Relaxed structures: Cmcm TiSi2(021) on Fm-3m Cu(110)

2 cells of TiSi2(021) on 6 of Cu(110), with [100] along [001]; the film is strained by +1.3% and −0.8% in the plane and −0.2% along its normal. The learned potential PET-MAD placed the film on the substrate, for up to three pairs of terminations. DFT then relaxed up to 6 Å on each side of the interface, with the rest of the substrate held and the rest of the film rigid, and the same atoms of each slab alone.

The interface (60 Cu, 32 Si and 16 Ti atoms), relaxed in r2SCAN+rVV10:
108
Lattice="0 3.5694 0 -15.1436 0 0 0 0 38.4" pbc="T T F"
Cu -13.878 1.783 7.157
Cu -11.354 1.783 7.157
Cu -8.83 1.783 7.157
Cu -6.306 1.783 7.157
Cu -3.782 1.783 7.157
Cu -1.258 1.783 7.157
Cu -15.14 3.568 8.292
Cu -12.616 3.568 8.292
Cu -10.092 3.568 8.292
Cu -7.568 3.568 8.292
Cu -5.044 3.568 8.292
Cu -2.52 3.568 8.292
Cu -13.877 1.785 9.589
Cu -11.353 1.785 9.589
Cu -8.829 1.785 9.589
Cu -6.305 1.785 9.589
Cu -3.781 1.785 9.589
Cu -1.257 1.785 9.589
Cu -12.618 0 10.824
Cu -10.094 0 10.824
Cu -7.57 0 10.824
Cu -5.046 0 10.824
Cu -2.523 0 10.824
Cu 0.001 0 10.824
Cu -13.882 1.785 12.063
Cu -11.358 1.785 12.063
Cu -8.834 1.785 12.063
Cu -6.31 1.785 12.063
Cu -3.786 1.785 12.063
Cu -1.262 1.785 12.063
Cu -12.633 0 13.316
Cu -10.081 0 13.292
Cu -5.059 0 13.34
Cu -2.531 0 13.32
Cu -0.002 0 13.328
Cu -7.562 0 13.354
Cu -11.355 1.785 14.497
Cu -13.889 1.785 14.589
Cu -8.815 1.785 14.601
Cu -6.315 1.785 14.635
Cu -3.796 1.785 14.567
Cu -1.262 1.785 14.576
Cu -12.632 0 15.817
Cu -10.066 0 15.755
Cu -2.532 0 15.804
Cu -0.006 0 15.843
Cu -7.565 0 15.92
Cu -5.066 0 15.873
Cu -11.349 1.785 16.903
Cu -13.856 1.785 17.12
Cu -8.761 1.785 17.149
Cu -3.809 1.784 17.057
Cu -1.288 1.784 17.099
Cu -6.332 1.785 17.224
Cu -9.885 0 18.233
Cu -0.058 0 18.261
Cu -2.532 3.569 18.302
Cu -5.017 0 18.403
Cu -12.515 0 18.469
Cu -7.508 3.569 18.648
Si -10.979 1.785 19.114
Si -3.312 1.784 19.539
Si -6.238 1.784 19.807
Si -14.058 3.568 20.198
Ti -8.957 1.783 20.603
Ti -1.448 3.568 20.748
Ti -4.611 3.568 21.017
Ti -12.324 1.783 21.103
Si -7.177 3.568 21.393
Si -14.851 1.783 21.581
Si -10.419 3.568 21.742
Si -2.808 1.783 21.893
Si -4.995 1.784 22.796
Si -12.509 3.568 22.828
Si -8.046 1.784 23.057
Si -0.487 3.568 23.182
Ti -10.605 1.783 23.769
Ti -3.049 3.567 23.803
Ti -13.868 1.784 24.097
Ti -6.292 3.569 24.075
Si -1.302 1.784 24.718
Si -8.854 3.568 24.658
Si -4.37 1.781 25.1
Si -11.942 3.566 25.1
Si -14.164 0.001 25.934
Si -6.592 1.786 25.934
Si -2.115 0 26.3
Si -9.687 1.785 26.3
Ti -12.23 1.782 26.915
Ti -4.658 3.567 26.915
Ti -0.354 1.783 27.185
Ti -7.926 3.567 27.185
Si -10.475 0.001 27.849
Si -2.903 1.786 27.849
Si -5.934 1.784 28.255
Si -13.506 3.568 28.255
Si -8.172 1.783 29.039
Si -0.6 3.567 29.039
Si -11.339 1.783 29.474
Si -3.767 3.568 29.474
Ti -13.918 1.782 30.065
Ti -6.346 3.567 30.065
Ti -1.966 1.783 30.305
Ti -9.538 3.567 30.305
Si -4.493 1.784 30.969
Si -12.065 3.569 30.969
Si -7.951 1.784 31.347
Si -0.379 3.568 31.347

The strained slab of Cmcm TiSi2(021) alone (32 Si and 16 Ti atoms), relaxed in r2SCAN+rVV10:
48
Lattice="0 3.5694 0 -15.1436 0 0 0 0 25.6" pbc="T T F"
Si -3.008 1.783 6.964
Si -10.58 3.568 6.964
Si -6.407 1.783 7.253
Si -13.979 3.568 7.253
Ti -8.952 1.783 7.97
Ti -1.38 3.568 7.97
Ti -12.119 1.783 8.262
Ti -4.547 3.568 8.262
Si -14.704 1.783 8.748
Si -7.133 3.568 8.748
Si -2.75 1.783 9.258
Si -10.322 3.568 9.258
Si -4.984 1.783 10.044
Si -12.556 3.568 10.044
Si -7.994 1.784 10.423
Si -0.422 3.568 10.423
Ti -10.572 1.783 11.096
Ti -3 3.567 11.096
Ti -13.821 1.784 11.383
Ti -6.249 3.568 11.383
Si -1.24 1.784 11.988
Si -8.812 3.568 11.988
Si -4.342 1.781 12.388
Si -11.914 3.566 12.388
Si -14.135 0.001 13.221
Si -6.564 1.786 13.221
Si -2.087 0 13.587
Si -9.658 1.785 13.587
Ti -12.201 1.782 14.202
Ti -4.63 3.566 14.202
Ti -0.326 1.782 14.473
Ti -7.898 3.567 14.473
Si -10.446 0.001 15.136
Si -2.874 1.786 15.136
Si -5.905 1.784 15.542
Si -13.477 3.568 15.542
Si -8.143 1.783 16.326
Si -0.572 3.567 16.326
Si -11.31 1.783 16.762
Si -3.738 3.568 16.762
Ti -13.89 1.782 17.352
Ti -6.318 3.567 17.352
Ti -1.937 1.783 17.592
Ti -9.509 3.567 17.592
Si -4.465 1.784 18.256
Si -12.037 3.568 18.256
Si -7.922 1.784 18.634
Si -0.35 3.568 18.634
